Relaxed structures: Pd(111) on TiN(001) (rock salt structure)

The metal film is strained to fit the substrate, and the learned potential PET-MAD placed it. DFT then relaxed the substrate's upper half and the film's two nearest planes, with the rest of the film rigid.

The substrate's slab alone (40 N and 40 Ti atoms), relaxed in r2SCAN+rVV10:
80
Lattice="2.9876 8.9629 0 -8.9629 2.9876 0 0 0 26.9113" pbc="T T F"
N 0 0 5.5
N -5.976 2.987 5.5
N -2.988 2.987 5.5
N 0 2.987 5.5
N -5.976 5.975 5.5
N -2.988 5.975 5.5
N 0 5.975 5.5
N -5.976 8.963 5.5
N -2.988 8.963 5.5
N 0 8.963 5.5
Ti -4.482 1.493 5.66
Ti -1.494 1.493 5.66
Ti -7.469 4.481 5.66
Ti -4.482 4.481 5.66
Ti -1.494 4.481 5.66
Ti 1.494 4.481 5.66
Ti -4.482 7.469 5.66
Ti -1.494 7.469 5.66
Ti 1.493 7.469 5.66
Ti -4.482 10.456 5.66
Ti 0 0 7.657
N -4.481 1.494 7.657
N -1.494 1.494 7.657
Ti -5.975 2.988 7.657
Ti -2.988 2.988 7.657
Ti 0 2.988 7.657
N -7.469 4.481 7.657
N -4.481 4.481 7.657
N -1.494 4.481 7.657
N 1.494 4.481 7.657
Ti -5.975 5.975 7.657
Ti -2.988 5.975 7.657
Ti 0 5.975 7.657
N -4.482 7.469 7.657
N -1.494 7.469 7.657
N 1.494 7.469 7.657
Ti -5.975 8.963 7.657
Ti -2.988 8.963 7.657
Ti 0 8.963 7.657
N -4.481 10.457 7.657
Ti -4.481 1.494 9.746
Ti -1.493 1.494 9.746
Ti -7.469 4.481 9.746
Ti -4.481 4.481 9.746
Ti -1.493 4.481 9.746
Ti 1.494 4.481 9.746
Ti -4.481 7.469 9.746
Ti -1.493 7.469 9.746
Ti 1.494 7.469 9.746
Ti -4.481 10.457 9.746
N 0 0 9.786
N -5.975 2.988 9.786
N -2.987 2.988 9.786
N 0 2.988 9.786
N -5.975 5.975 9.786
N -2.987 5.975 9.786
N 0 5.975 9.786
N -5.975 8.963 9.786
N -2.987 8.963 9.786
N 0 8.963 9.786
Ti 0.001 0 11.768
Ti -5.975 2.988 11.768
Ti -2.987 2.988 11.768
Ti 0.001 2.988 11.768
Ti -5.975 5.976 11.768
Ti -2.987 5.976 11.768
Ti 0.001 5.976 11.768
Ti -5.975 8.963 11.768
Ti -2.987 8.963 11.768
Ti 0.001 8.963 11.768
N -4.481 1.494 11.925
N -1.493 1.494 11.925
N -7.468 4.482 11.925
N -4.481 4.482 11.925
N -1.493 4.482 11.925
N 1.494 4.482 11.925
N -4.481 7.469 11.925
N -1.493 7.469 11.925
N 1.494 7.469 11.925
N -4.481 10.457 11.925

The strained film alone (60 Pd atoms), relaxed in r2SCAN+rVV10:
60
Lattice="2.9876 8.9629 0 -8.9629 2.9876 0 0 0 26.9113" pbc="T T F"
Pd -1.956 1.045 13.933
Pd 0.434 2.24 13.933
Pd -4.147 2.439 13.933
Pd -1.757 3.634 13.933
Pd -6.338 3.833 13.933
Pd 0.633 4.829 13.933
Pd -3.948 5.028 13.933
Pd -1.558 6.224 13.933
Pd -6.139 6.423 13.933
Pd 0.833 7.418 13.933
Pd -3.748 7.618 13.933
Pd -1.358 8.813 13.933
Pd -5.939 9.012 13.933
Pd -3.549 10.207 13.933
Pd -5.74 11.601 13.933
Pd -1.065 2.255 16.28
Pd -5.646 2.454 16.28
Pd -3.256 3.649 16.28
Pd -7.837 3.848 16.28
Pd -0.866 4.844 16.28
Pd -5.447 5.043 16.28
Pd 1.524 6.039 16.28
Pd -3.057 6.238 16.28
Pd -7.638 6.437 16.28
Pd -0.667 7.433 16.28
Pd -5.248 7.632 16.28
Pd 1.723 8.628 16.28
Pd -2.858 8.827 16.28
Pd -0.468 10.022 16.28
Pd -5.049 10.222 16.28
Pd -0.383 0.894 18.633
Pd -2.574 2.288 18.633
Pd -7.155 2.488 18.633
Pd -0.184 3.483 18.633
Pd -4.765 3.683 18.633
Pd -2.375 4.878 18.633
Pd -6.956 5.077 18.633
Pd 0.015 6.073 18.633
Pd -4.566 6.272 18.633
Pd 2.405 7.268 18.633
Pd -2.176 7.467 18.633
Pd -6.757 7.666 18.633
Pd 0.214 8.662 18.633
Pd -4.367 8.861 18.633
Pd -1.977 10.056 18.633
Pd -1.91 0.96 20.88
Pd 0.48 2.156 20.88
Pd -4.101 2.355 20.88
Pd -1.711 3.55 20.88
Pd -6.292 3.749 20.88
Pd 0.679 4.745 20.88
Pd -3.902 4.944 20.88
Pd -1.512 6.139 20.88
Pd -6.093 6.338 20.88
Pd 0.878 7.334 20.88
Pd -3.703 7.533 20.88
Pd -1.313 8.728 20.88
Pd -5.894 8.927 20.88
Pd -3.504 10.123 20.88
Pd -5.694 11.517 20.88
